Relaxed structures from a DFT study of interstitial H in amorphous In-Ga-Zn oxide (In:Ga:Zn = 1:4:1)

They can include metastable forms and reference structures, such as a clean host or a free molecule. Learned potentials proposed many of the starting structures, and made any amorphous part.

A periodic cell (Ga48HIn12O102Zn12, charge +1), relaxed in HSE06:
175
Lattice="12.9534 0 0 0 12.9534 0 0 0 12.9534" pbc="T T T"
O 12.206 5.208 0.062
O 4.714 5.436 0.111
O 3.676 12.069 0.052
O 1.74 8.991 0.361
Ga 0.291 10.102 0.362
O 8.839 9.119 0.521
O 9.944 6.542 0.766
O 2.652 3.434 0.938
Ga 2.869 5.36 1.115
O 7.358 6.414 1.355
Zn 10.598 8.316 1.354
Zn 7.353 9.996 1.476
O 1.26 0.257 1.566
In 7.201 1.803 1.627
Ga 9.678 12.485 1.64
O 5.901 3.391 1.695
O 10.234 3.708 1.708
Zn 5.485 6.719 1.665
O 9.175 1.305 1.875
In 2.858 11.912 1.918
In 12.386 4.646 1.995
Zn 2.84 8.595 2
O 3.629 6.778 2.097
O 0.607 10.78 2.1
O 11.348 0.109 2.208
O 12.688 2.634 2.26
O 8.268 11.548 2.333
O 1.388 5.32 2.389
Ga 10.892 2.03 2.502
In 1.821 2.109 2.467
O 3.733 10.219 2.474
In 9.237 5.448 2.551
O 6.375 8.93 2.816
O 3.533 0.727 2.892
Ga 12.899 12.413 2.95
O 11.241 8.836 3.047
O 1.527 8.078 3.334
O 6.57 0.814 3.392
Zn 6.081 4.376 3.377
O 11.266 5.629 3.433
O 8.911 7.282 3.581
In 0.119 9.445 3.747
O 8.007 4.149 3.831
Ga 1.823 6.369 3.822
Ga 4.893 1.422 3.864
Ga 7.15 7.634 3.856
Zn 4.947 9.844 3.903
Ga 7.666 12.306 3.892
O 5.873 6.278 3.966
O 0.988 0.53 4.075
O 4.663 3.217 4.102
O 1.677 3.112 4.31
O 11.061 2.085 4.361
Ga 10.05 8.489 4.386
O 12.29 11.337 4.406
Zn 0.046 2.114 4.832
O 3.212 5.62 4.83
O 6.571 11.166 4.829
O 9.128 12.721 4.92
Ga 3.174 3.784 5.028
O 9.225 9.985 5.019
Ga 11.809 6.061 5.105
Zn 2.561 12.842 5.061
O 4.076 8.441 5.159
Ga 4.616 6.705 5.336
O 3.606 11.132 5.251
O 0.687 6.242 5.359
O 4.385 0.83 5.588
Ga 10.065 1.237 5.596
Ga 8.102 3.869 5.637
O 11.146 7.711 5.663
O 7.237 8.15 5.659
O 1.073 9.678 5.708
Ga 2.9 9.583 6.038
Ga 7.541 9.944 6.037
Ga 0.132 11.26 6.079
Ga 10.009 11.39 6.083
O 8.927 2.411 6.438
O 6.353 3.321 6.361
O 11.324 4.85 6.378
In 5.232 11.93 6.363
O 8.47 5.431 6.498
H 5.978 4.18 6.635
O 1.367 12.498 6.613
O 10.786 0.074 6.848
O 12.7 2.096 6.781
O 3.507 3.254 6.764
O 5.425 5.968 6.864
O 11.55 10.581 6.859
Ga 4.99 2.023 6.96
Ga 1.299 6.212 7.134
O 5.942 10.094 7.066
In 7.21 6.904 7.339
O 8.674 10.832 7.308
O 6.366 0.643 7.392
Ga 12.284 3.725 7.509
In 11.66 8.698 7.533
O 1.016 4.465 7.682
O 3.002 6.509 7.663
Ga 0.69 0.789 7.753
In 10.021 5.641 7.893
O 2.958 9.456 7.885
O 0.162 7.317 8.086
In 7.988 1.672 8.214
O 4.307 12.024 8.234
Ga 2.363 3.329 8.265
O 10.136 7.666 8.408
Ga 4.455 5.484 8.471
O 4.426 1.708 8.726
Ga 11 0.138 8.779
O 7.284 8.459 8.764
Ga 6.148 9.897 8.847
O 12.786 12.499 8.806
O 1.487 1.894 8.943
O 5.949 4.209 8.932
O 11.266 4.348 8.918
O 9.138 0.115 9.026
Zn 3.328 7.9 9.045
O 8.253 6.121 9.109
Ga 3.342 10.763 9.078
Ga 8.579 11.312 9.09
Ga 5.533 0.12 9.222
O 8.637 3.341 9.283
O 3.443 4.205 9.42
O 11.418 1.822 9.501
O 6.802 11.515 9.502
O 12.463 9.534 9.601
Ga 8.836 7.982 9.742
O 4.762 6.741 9.799
Ga 4.902 3.02 9.906
Ga 7.475 4.669 9.877
Ga 0.204 7.859 9.885
O 6.683 1.527 10.027
O 4.735 9.698 10.049
Ga 10.318 3.196 10.076
O 9.092 9.879 10.172
Ga 0.001 11.234 10.215
O 2.087 11.453 10.187
O 1.939 8.059 10.398
O 11.037 11.899 10.458
Zn 0.261 2.079 10.559
O 12.41 6.526 10.906
O 4.714 12.689 10.861
O 1.241 3.684 11.251
O 9.48 7.346 11.381
Ga 2.932 12.602 11.368
O 9.43 1.65 11.523
O 10.059 4.413 11.451
O 6.638 5.047 11.453
Ga 5.365 6.48 11.543
Ga 7.589 1.46 11.599
Ga 10.697 0.311 11.679
O 2.034 1.188 11.735
O 4.559 2.938 11.723
Ga 5.497 9.219 11.749
Ga 0.584 5.295 11.786
O 6.746 7.822 11.782
In 10.063 10.136 11.943
Ga 10.792 6.055 12.014
O 12.103 1.383 12.076
Ga 2.707 2.892 12.127
Ga 2.46 7.854 12.116
O 0.325 11.467 12.078
O 4.264 7.993 12.317
O 2.048 6.104 12.546
Ga 5.469 12.182 12.485
O 7.535 2.945 12.724
Zn 0.472 0.34 12.846
O 6.162 10.524 12.813
O 6.771 0.426 12.937
Zn 9.534 3.281 12.918
Ga 5.855 3.951 12.852
Ga 8.255 7.377 12.932
O 11.651 9.275 12.948
O 9.917 12.025 12.851

A periodic cell (Ga48HIn12O102Zn12, charge +1), relaxed in r2SCAN:
175
Lattice="12.9534 0 0 0 12.9534 0 0 0 12.9534" pbc="T T T"
O 12.182 5.137 0.013
O 11.66 9.256 0
O 3.667 12.037 0.041
O 4.708 5.434 0.123
O 1.746 9.003 0.376
Ga 0.288 10.108 0.376
O 8.839 9.109 0.531
O 9.95 6.527 0.757
O 2.658 3.446 0.908
Ga 2.877 5.366 1.102
O 7.359 6.377 1.351
Zn 10.595 8.3 1.35
Zn 7.345 9.983 1.467
O 1.256 0.249 1.559
In 7.209 1.798 1.637
Ga 9.68 12.46 1.639
O 5.865 3.371 1.716
O 10.234 3.696 1.695
Zn 5.493 6.737 1.693
O 9.187 1.285 1.877
In 2.856 11.9 1.921
In 12.386 4.646 1.974
Zn 2.854 8.597 2.004
O 3.629 6.779 2.112
O 0.626 10.772 2.122
O 11.367 0.085 2.173
O 12.704 2.623 2.205
O 8.264 11.522 2.328
In 1.838 2.114 2.433
O 1.389 5.325 2.375
O 3.775 10.209 2.45
Ga 10.915 2.01 2.468
In 9.222 5.428 2.543
O 3.569 0.763 2.817
O 6.359 8.888 2.781
O 11.229 8.854 3.031
Ga 12.909 12.407 2.956
O 1.544 8.083 3.346
O 6.583 0.799 3.405
Zn 6.072 4.387 3.372
O 11.261 5.621 3.427
O 8.917 7.272 3.57
O 7.986 4.114 3.844
Ga 1.841 6.364 3.818
In 0.108 9.431 3.767
Ga 4.9 1.412 3.852
Ga 7.157 7.626 3.855
Zn 4.955 9.827 3.9
Ga 7.668 12.283 3.892
O 5.877 6.272 3.967
O 1.014 0.529 4.073
O 4.757 3.201 4.224
O 11.12 2.067 4.327
O 1.707 3.118 4.288
Ga 10.048 8.486 4.378
O 12.276 11.348 4.42
Zn 0.089 2.122 4.833
O 3.23 5.611 4.828
O 6.558 11.129 4.811
O 9.136 12.723 4.906
Ga 3.198 3.779 5.042
O 9.219 9.983 5.01
Ga 11.815 6.043 5.1
O 4.064 8.438 5.139
Zn 2.55 12.814 5.064
O 3.578 11.106 5.229
Ga 4.624 6.707 5.347
O 0.696 6.223 5.355
O 4.358 0.793 5.565
Ga 10.11 1.235 5.565
O 11.166 7.709 5.641
Ga 8.096 3.863 5.654
O 7.244 8.144 5.652
O 1.036 9.656 5.74
Ga 2.874 9.558 6.032
Ga 7.537 9.933 6.042
Ga 0.115 11.266 6.099
Ga 10.004 11.391 6.073
O 9.011 2.43 6.415
O 11.335 4.838 6.387
In 5.21 11.89 6.358
O 8.468 5.427 6.507
O 6.48 3.184 6.631
O 1.38 12.48 6.627
O 10.806 0.069 6.83
O 12.717 2.087 6.772
O 3.497 3.224 6.773
Ga 4.956 1.971 6.943
O 5.408 6.041 6.893
O 11.531 10.588 6.877
Ga 1.289 6.195 7.139
O 5.925 10.058 7.07
O 8.655 10.848 7.298
O 6.343 0.548 7.391
H 6.312 3.832 7.375
In 7.213 6.909 7.353
Ga 12.289 3.706 7.528
In 11.67 8.694 7.519
O 1.025 4.448 7.702
O 2.983 6.513 7.678
Ga 0.7 0.782 7.759
In 10.031 5.633 7.906
O 2.93 9.438 7.882
In 7.958 1.685 8.13
O 0.147 7.295 8.094
O 4.268 12.008 8.234
Ga 2.377 3.316 8.293
O 10.119 7.681 8.382
Ga 4.45 5.503 8.463
O 4.422 1.698 8.721
Ga 10.988 0.133 8.764
O 7.273 8.464 8.781
O 12.78 12.489 8.798
O 5.991 4.246 8.908
O 11.293 4.351 8.95
Ga 6.127 9.892 8.86
O 9.118 0.137 9.005
O 1.496 1.875 8.964
O 8.271 6.133 9.134
Zn 3.332 7.905 9.054
Ga 3.304 10.749 9.079
Ga 8.563 11.329 9.084
Ga 5.52 0.099 9.21
O 8.642 3.345 9.236
O 3.486 4.195 9.426
O 11.426 1.82 9.476
O 6.784 11.511 9.525
O 12.442 9.538 9.607
Ga 8.839 7.997 9.739
O 4.752 6.746 9.812
Ga 4.959 3.002 9.896
Ga 7.524 4.674 9.914
Ga 0.2 7.867 9.887
O 6.661 1.568 10.009
Ga 10.306 3.177 10.069
O 4.706 9.689 10.059
O 9.083 9.891 10.156
Ga 12.944 11.239 10.221
O 2.058 11.446 10.199
O 1.936 8.088 10.398
O 11.019 11.903 10.447
Zn 0.252 2.076 10.553
O 12.403 6.533 10.905
O 4.702 12.707 10.858
O 1.253 3.685 11.205
O 9.974 4.44 11.414
O 9.498 7.383 11.383
Ga 2.916 12.602 11.371
O 9.426 1.671 11.5
O 6.624 5.036 11.456
Ga 7.576 1.473 11.585
Ga 5.354 6.476 11.553
Ga 10.681 0.31 11.678
O 2.017 1.191 11.741
O 4.576 2.927 11.717
Ga 0.584 5.286 11.763
O 6.743 7.814 11.79
Ga 5.49 9.218 11.759
In 10.071 10.118 11.93
Ga 10.784 6.052 11.993
O 12.082 1.402 12.071
Ga 2.718 2.895 12.096
Ga 2.451 7.867 12.118
O 0.29 11.481 12.094
O 4.258 7.991 12.34
O 2.037 6.111 12.538
Ga 5.464 12.181 12.479
O 7.533 2.95 12.737
O 6.176 10.526 12.81
O 9.891 12.02 12.838
Zn 0.442 0.359 12.857
O 6.774 0.426 12.925
Zn 9.532 3.297 12.907
Ga 5.844 3.942 12.867
Ga 8.252 7.37 12.933

A periodic cell (Ga48HIn12O102Zn12, charge +1), relaxed in HSE06:
175
Lattice="12.9534 0 0 0 12.9534 0 0 0 12.9534" pbc="T T T"
O 12.196 5.177 0.045
O 3.679 12.053 0.034
O 4.715 5.43 0.122
O 1.73 8.99 0.364
Ga 0.281 10.103 0.362
O 8.834 9.108 0.529
O 9.946 6.53 0.767
O 2.654 3.443 0.915
Ga 2.867 5.367 1.108
O 7.362 6.388 1.361
Zn 10.599 8.304 1.356
Zn 7.35 9.994 1.475
O 1.265 0.251 1.555
In 7.202 1.781 1.615
Ga 9.686 12.478 1.638
O 5.891 3.369 1.706
O 10.231 3.702 1.708
Zn 5.487 6.722 1.679
O 9.183 1.299 1.864
In 2.878 11.929 1.908
In 12.388 4.646 1.986
Zn 2.833 8.601 2
O 3.624 6.782 2.095
O 0.601 10.775 2.098
O 11.361 0.102 2.196
O 12.701 2.633 2.235
O 8.277 11.539 2.332
In 1.835 2.111 2.435
O 1.387 5.322 2.384
Ga 10.908 2.022 2.487
O 3.732 10.227 2.469
In 9.236 5.437 2.557
O 3.575 0.774 2.811
O 6.371 8.913 2.805
Ga 12.912 12.409 2.945
O 11.243 8.83 3.048
O 1.528 8.074 3.34
O 6.583 0.796 3.385
Zn 6.095 4.377 3.375
O 11.266 5.618 3.431
O 8.916 7.277 3.575
In 0.119 9.444 3.744
Ga 4.907 1.413 3.848
Ga 1.832 6.364 3.822
O 8.001 4.139 3.867
Ga 7.157 7.631 3.857
Zn 4.942 9.83 3.895
Ga 7.676 12.292 3.895
O 5.876 6.279 3.962
O 1.024 0.518 4.063
O 4.762 3.2 4.212
O 11.105 2.065 4.343
O 1.722 3.102 4.282
Ga 10.051 8.486 4.387
O 12.296 11.342 4.404
Zn 0.088 2.109 4.824
O 3.226 5.611 4.824
O 6.576 11.149 4.826
O 9.135 12.723 4.921
Ga 3.207 3.777 5.029
O 9.231 9.987 5.015
Ga 11.81 6.054 5.101
O 4.065 8.438 5.141
Zn 2.558 12.819 5.083
Ga 4.622 6.708 5.336
O 3.599 11.115 5.251
O 0.689 6.226 5.357
O 4.38 0.793 5.561
Ga 10.102 1.232 5.581
Ga 8.092 3.862 5.671
O 11.144 7.701 5.661
O 7.262 8.146 5.655
O 1.062 9.669 5.71
Ga 2.889 9.567 6.036
Ga 7.549 9.938 6.039
Ga 0.126 11.255 6.081
Ga 10.009 11.389 6.084
O 8.991 2.418 6.427
O 11.325 4.851 6.383
In 5.229 11.893 6.363
O 8.456 5.423 6.527
O 6.461 3.199 6.619
O 1.359 12.49 6.622
O 10.803 0.065 6.841
O 12.71 2.093 6.769
O 3.486 3.208 6.757
Ga 4.959 1.971 6.94
O 5.398 6.073 6.899
O 11.547 10.575 6.856
Ga 1.274 6.198 7.14
O 5.947 10.067 7.071
In 7.21 6.916 7.35
O 8.677 10.827 7.31
O 6.351 0.558 7.394
H 6.298 3.833 7.367
Ga 12.274 3.712 7.512
In 11.655 8.696 7.528
O 1.005 4.452 7.696
O 2.965 6.505 7.68
Ga 0.683 0.786 7.757
In 10.026 5.646 7.897
O 2.946 9.444 7.883
In 7.961 1.672 8.148
O 0.141 7.308 8.091
O 4.291 12.002 8.232
Ga 2.362 3.321 8.267
O 10.128 7.673 8.404
Ga 4.441 5.511 8.459
O 4.43 1.696 8.715
Ga 10.988 0.14 8.774
O 7.28 8.457 8.787
O 12.778 12.499 8.808
O 1.487 1.886 8.947
O 5.973 4.243 8.897
O 11.258 4.343 8.921
Ga 6.143 9.891 8.857
O 9.119 0.128 8.999
O 8.266 6.127 9.124
Zn 3.308 7.897 9.051
Ga 3.325 10.749 9.081
Ga 8.576 11.318 9.09
Ga 5.531 0.101 9.207
O 8.622 3.329 9.264
O 3.473 4.191 9.398
O 11.416 1.824 9.487
O 6.8 11.506 9.518
O 12.448 9.535 9.6
Ga 8.839 7.987 9.749
O 4.734 6.738 9.817
Ga 4.934 3.009 9.884
Ga 7.501 4.674 9.893
Ga 0.188 7.86 9.887
O 6.664 1.555 10.007
Ga 10.298 3.184 10.066
O 4.726 9.693 10.056
O 9.091 9.883 10.174
Ga 12.939 11.235 10.212
O 2.077 11.449 10.191
O 1.92 8.071 10.402
O 11.015 11.908 10.442
Zn 0.254 2.08 10.554
O 12.399 6.524 10.908
O 4.713 12.696 10.851
O 1.246 3.687 11.227
O 10.024 4.415 11.437
O 6.61 5.024 11.439
O 9.479 7.352 11.389
Ga 2.932 12.604 11.358
O 9.424 1.653 11.509
Ga 7.58 1.471 11.576
Ga 5.351 6.47 11.551
Ga 10.688 0.308 11.676
O 2.033 1.188 11.735
O 4.563 2.939 11.704
Ga 0.58 5.289 11.777
O 6.734 7.805 11.803
Ga 5.49 9.209 11.755
Ga 10.783 6.046 12.009
In 10.052 10.125 11.95
O 12.095 1.381 12.069
Ga 2.712 2.895 12.104
Ga 2.449 7.858 12.116
O 0.299 11.466 12.074
O 4.251 7.99 12.325
O 2.039 6.106 12.54
Ga 5.472 12.175 12.467
O 7.529 2.942 12.725
Zn 0.466 0.338 12.839
O 6.164 10.519 12.808
O 9.916 12.019 12.848
O 6.774 0.423 12.912
Zn 9.529 3.281 12.916
Ga 5.844 3.937 12.858
Ga 8.252 7.367 12.942
O 11.645 9.268 12.949

A periodic cell (Ga48HIn12O102Zn12, charge +1), relaxed in r2SCAN:
175
Lattice="12.9534 0 0 0 12.9534 0 0 0 12.9534" pbc="T T T"
O 11.587 9.107 0.046
O 3.648 12.098 0.043
O 12.209 5.352 0.106
Ga 6.584 4.651 0.296
O 1.726 8.896 0.266
Ga 0.228 9.97 0.333
O 8.73 8.978 0.562
O 9.741 6.402 0.745
O 2.57 3.382 0.908
Ga 2.695 5.259 1.143
O 7.057 6.299 1.175
Zn 10.457 8.165 1.388
O 1.228 0.141 1.518
Zn 7.291 9.945 1.47
In 7.215 1.908 1.635
Ga 9.621 12.402 1.582
O 10.26 3.634 1.711
O 9.165 1.237 1.842
O 6.123 3.649 1.801
O 3.602 6.674 1.921
Zn 2.782 8.534 1.914
In 2.833 11.799 1.895
In 12.353 4.545 1.966
Zn 5.438 7.053 1.977
O 12.688 2.526 2.114
O 0.61 10.659 2.068
O 11.33 12.945 2.115
O 8.233 11.463 2.331
Ga 10.91 1.904 2.443
In 1.796 1.993 2.424
O 1.31 5.297 2.413
O 3.772 10.101 2.401
In 9.293 5.327 2.683
O 6.295 8.77 2.79
O 3.518 0.638 2.892
Ga 12.882 12.321 2.893
O 11.184 8.774 3.02
O 6.568 0.785 3.329
O 1.552 8.051 3.311
O 11.289 5.609 3.413
O 8.861 7.255 3.538
Zn 6.08 4.438 3.562
In 0.07 9.364 3.742
Ga 1.813 6.345 3.828
Ga 4.898 1.347 3.853
Zn 4.887 9.825 3.941
Ga 7.641 12.273 3.88
O 0.963 0.465 4.025
O 8.015 4.139 3.953
Ga 7.133 7.604 4.004
O 4.714 3.152 4.114
O 5.791 6.324 4.054
O 1.666 3.06 4.242
O 11.119 1.999 4.29
Ga 10.006 8.478 4.388
O 12.254 11.284 4.356
O 3.23 5.558 4.742
Zn 0.069 2.045 4.831
O 6.527 11.107 4.802
O 9.079 12.744 4.926
Ga 3.172 3.722 4.968
O 9.198 9.99 5.01
Zn 2.566 12.818 5
Ga 11.834 6.053 5.083
O 4.021 8.416 5.18
O 3.576 11.081 5.202
O 0.703 6.255 5.342
Ga 4.477 6.677 5.546
O 4.386 0.785 5.57
Ga 10.09 1.25 5.577
O 11.16 7.702 5.622
O 7.286 8.169 5.732
O 0.995 9.637 5.721
Ga 8.055 3.843 5.79
Ga 2.831 9.566 6.037
Ga 0.092 11.284 6.036
Ga 7.523 9.969 6.091
Ga 9.984 11.4 6.077
O 11.387 4.821 6.333
In 5.184 11.897 6.391
O 9.178 2.513 6.511
O 8.542 5.48 6.469
O 1.381 12.472 6.562
O 6.611 3.035 6.682
O 3.526 3.207 6.683
O 10.845 0.055 6.784
O 12.755 2.067 6.759
O 11.532 10.594 6.841
Ga 5.061 2.037 6.901
O 5.509 5.917 6.889
Ga 1.363 6.177 7.099
O 5.907 10.073 7.11
O 8.656 10.871 7.318
O 6.35 0.463 7.443
O 3.117 6.554 7.426
In 7.258 6.87 7.384
Ga 12.345 3.703 7.479
In 11.781 8.713 7.473
O 1.09 4.434 7.629
Ga 0.748 0.761 7.743
In 10.121 5.691 7.837
O 2.879 9.454 7.884
In 7.887 1.794 8.1
O 0.219 7.267 8.054
Ga 2.441 3.269 8.211
O 4.206 12.03 8.249
O 10.225 7.724 8.357
Ga 4.597 5.445 8.459
Ga 10.982 0.156 8.719
O 4.434 1.748 8.653
O 7.321 8.471 8.749
O 12.799 12.499 8.781
O 9.1 0.216 8.942
O 1.532 1.871 8.94
O 11.356 4.386 8.886
Zn 3.35 7.877 8.929
Ga 6.164 9.886 8.9
O 8.399 6.161 9.11
Ga 3.289 10.745 9.098
Ga 8.572 11.405 9.104
Ga 5.504 0.112 9.194
O 8.673 3.346 9.334
O 3.49 4.246 9.31
O 11.452 1.833 9.441
O 6.026 4.369 9.354
O 12.513 9.506 9.549
O 6.789 11.51 9.576
O 4.841 6.834 9.671
Ga 8.921 8.049 9.673
Ga 4.935 2.973 9.922
Ga 0.241 7.827 9.851
O 6.604 1.613 10.029
Ga 10.39 3.226 9.996
Ga 7.697 4.748 10.03
O 4.691 9.726 10.063
O 9.107 9.92 10.135
Ga 12.898 11.223 10.187
O 2.034 11.405 10.237
O 1.999 7.915 10.335
O 10.981 11.922 10.337
Zn 0.203 1.985 10.53
O 12.397 6.517 10.859
O 4.677 12.743 10.853
O 1.09 3.633 11.225
O 10.152 4.405 11.423
Ga 5.521 6.601 11.367
O 9.582 7.475 11.366
Ga 2.891 12.607 11.355
Ga 10.59 0.224 11.643
Ga 7.529 1.613 11.59
O 9.375 1.616 11.556
O 4.315 2.915 11.632
O 7.256 5.559 11.634
O 6.769 8.044 11.649
O 1.862 1.113 11.719
Ga 0.532 5.278 11.745
Ga 5.431 9.328 11.781
Ga 10.784 6.086 12.007
In 9.978 9.943 11.981
O 11.989 1.313 12.075
Ga 2.553 2.821 12.07
H 4.574 4.305 12.096
Ga 2.519 7.741 12.063
O 0.161 11.363 12.076
O 4.322 7.935 12.309
O 2.08 5.984 12.486
Ga 5.445 12.29 12.496
O 4.862 5.19 12.55
O 7.643 3.126 12.736
Zn 0.331 0.234 12.845
Ga 8.159 7.264 12.769
O 9.834 11.896 12.796
O 6.708 0.586 12.939
Zn 9.69 3.197 12.868
O 6.102 10.611 12.88

A periodic cell (Ga48HIn12O102Zn12, charge +1), relaxed in HSE06:
175
Lattice="12.9534 0 0 0 12.9534 0 0 0 12.9534" pbc="T T T"
O 11.579 9.13 0.037
O 3.661 12.096 0.024
O 12.216 5.374 0.136
Ga 6.58 4.634 0.275
O 1.718 8.898 0.274
Ga 0.228 9.977 0.326
O 8.741 8.993 0.557
O 9.744 6.407 0.771
O 2.571 3.396 0.909
Ga 2.706 5.276 1.145
O 7.046 6.301 1.117
Zn 10.477 8.178 1.39
O 1.246 0.149 1.523
Zn 7.303 9.974 1.46
In 7.219 1.884 1.613
Ga 9.643 12.421 1.595
O 10.284 3.635 1.728
O 9.176 1.251 1.838
O 6.161 3.635 1.793
O 3.609 6.698 1.909
Zn 5.447 7.072 1.939
Zn 2.769 8.556 1.926
In 2.876 11.854 1.885
In 12.378 4.546 1.976
O 11.342 0.01 2.142
O 0.589 10.669 2.052
O 12.707 2.538 2.154
O 8.25 11.485 2.336
In 1.817 2.004 2.423
O 1.328 5.299 2.425
O 3.744 10.139 2.422
Ga 10.924 1.914 2.466
In 9.341 5.321 2.707
O 3.563 0.694 2.825
O 6.309 8.78 2.776
Ga 12.905 12.33 2.892
O 11.21 8.748 3.041
O 6.579 0.791 3.323
O 1.541 8.046 3.315
O 11.318 5.598 3.428
Zn 6.121 4.424 3.547
O 8.878 7.253 3.536
In 0.089 9.385 3.721
Ga 4.91 1.365 3.845
Ga 1.801 6.348 3.844
Zn 4.893 9.846 3.935
Ga 7.654 12.287 3.885
O 1.011 0.457 4.024
O 8.048 4.161 3.964
O 5.821 6.329 4.014
Ga 7.153 7.62 3.982
O 4.737 3.166 4.125
O 1.698 3.053 4.24
O 11.128 1.985 4.308
Ga 10.021 8.473 4.398
O 12.283 11.29 4.35
O 3.232 5.575 4.748
Zn 0.092 2.036 4.824
O 6.545 11.117 4.802
O 9.088 12.737 4.94
Ga 3.191 3.735 4.964
O 9.211 9.983 5.014
Ga 11.832 6.059 5.101
Zn 2.574 12.817 5.057
O 4.038 8.423 5.167
O 3.601 11.092 5.228
O 0.698 6.256 5.36
Ga 4.531 6.688 5.458
O 4.4 0.787 5.555
Ga 10.102 1.236 5.593
O 11.13 7.685 5.656
O 7.29 8.167 5.717
O 1.037 9.651 5.685
Ga 8.064 3.832 5.794
Ga 2.857 9.568 6.04
Ga 0.108 11.26 6.029
Ga 7.537 9.966 6.083
Ga 9.991 11.391 6.088
O 11.361 4.83 6.337
In 5.21 11.903 6.391
O 9.172 2.494 6.514
O 8.515 5.47 6.487
O 1.355 12.474 6.581
O 6.615 3.013 6.656
O 3.512 3.2 6.678
O 10.842 0.038 6.803
O 12.735 2.067 6.756
O 11.547 10.565 6.816
Ga 5.058 2.041 6.896
O 5.469 5.976 6.879
Ga 1.33 6.178 7.128
O 5.93 10.08 7.097
O 8.677 10.841 7.328
O 6.356 0.462 7.438
In 7.236 6.875 7.373
Ga 12.306 3.699 7.47
O 3.064 6.533 7.504
In 11.731 8.707 7.509
O 1.046 4.429 7.624
Ga 0.711 0.761 7.751
In 10.092 5.692 7.835
O 2.9 9.454 7.882
In 7.88 1.786 8.099
O 0.189 7.281 8.068
Ga 2.403 3.274 8.189
O 4.235 12.013 8.243
Ga 4.534 5.463 8.437
O 10.204 7.704 8.391
O 4.436 1.731 8.639
Ga 10.965 0.161 8.737
O 7.31 8.462 8.747
O 12.778 12.505 8.802
O 9.088 0.202 8.933
O 1.51 1.876 8.927
O 11.304 4.373 8.866
Ga 6.165 9.889 8.885
Zn 3.321 7.875 8.958
O 8.361 6.151 9.094
Ga 3.302 10.746 9.093
Ga 8.577 11.387 9.108
Ga 5.513 0.115 9.187
O 5.979 4.341 9.25
O 3.455 4.231 9.291
O 8.646 3.331 9.351
O 11.432 1.836 9.457
O 12.495 9.504 9.559
O 6.798 11.5 9.566
O 4.812 6.807 9.691
Ga 8.888 8.025 9.696
Ga 4.888 2.983 9.892
Ga 0.219 7.825 9.866
O 6.604 1.608 10.02
Ga 10.364 3.227 10.004
Ga 7.619 4.731 9.962
O 4.705 9.724 10.056
O 9.098 9.901 10.157
Ga 12.89 11.219 10.185
O 2.048 11.416 10.22
O 10.961 11.917 10.346
O 1.969 7.938 10.359
Zn 0.195 1.997 10.539
O 4.685 12.735 10.84
O 12.388 6.51 10.876
O 1.079 3.638 11.252
Ga 2.903 12.612 11.339
Ga 5.509 6.582 11.376
O 9.547 7.422 11.378
O 10.204 4.37 11.455
Ga 10.597 0.225 11.649
Ga 7.531 1.616 11.574
O 9.372 1.599 11.559
O 4.304 2.932 11.609
O 7.172 5.49 11.575
O 1.882 1.115 11.719
O 6.768 8.018 11.656
Ga 0.524 5.283 11.768
Ga 5.442 9.311 11.764
Ga 10.775 6.065 12.028
In 9.975 9.97 11.988
O 12.001 1.294 12.08
Ga 2.553 2.829 12.074
H 4.558 4.318 12.114
Ga 2.514 7.748 12.074
O 0.175 11.359 12.06
O 4.318 7.939 12.296
O 2.069 5.997 12.497
Ga 5.454 12.282 12.474
O 4.834 5.185 12.585
O 7.652 3.109 12.738
Zn 0.362 0.224 12.835
Ga 8.167 7.285 12.791
O 9.861 11.901 12.818
O 6.708 0.581 12.92
Zn 9.692 3.175 12.886
O 6.102 10.603 12.86
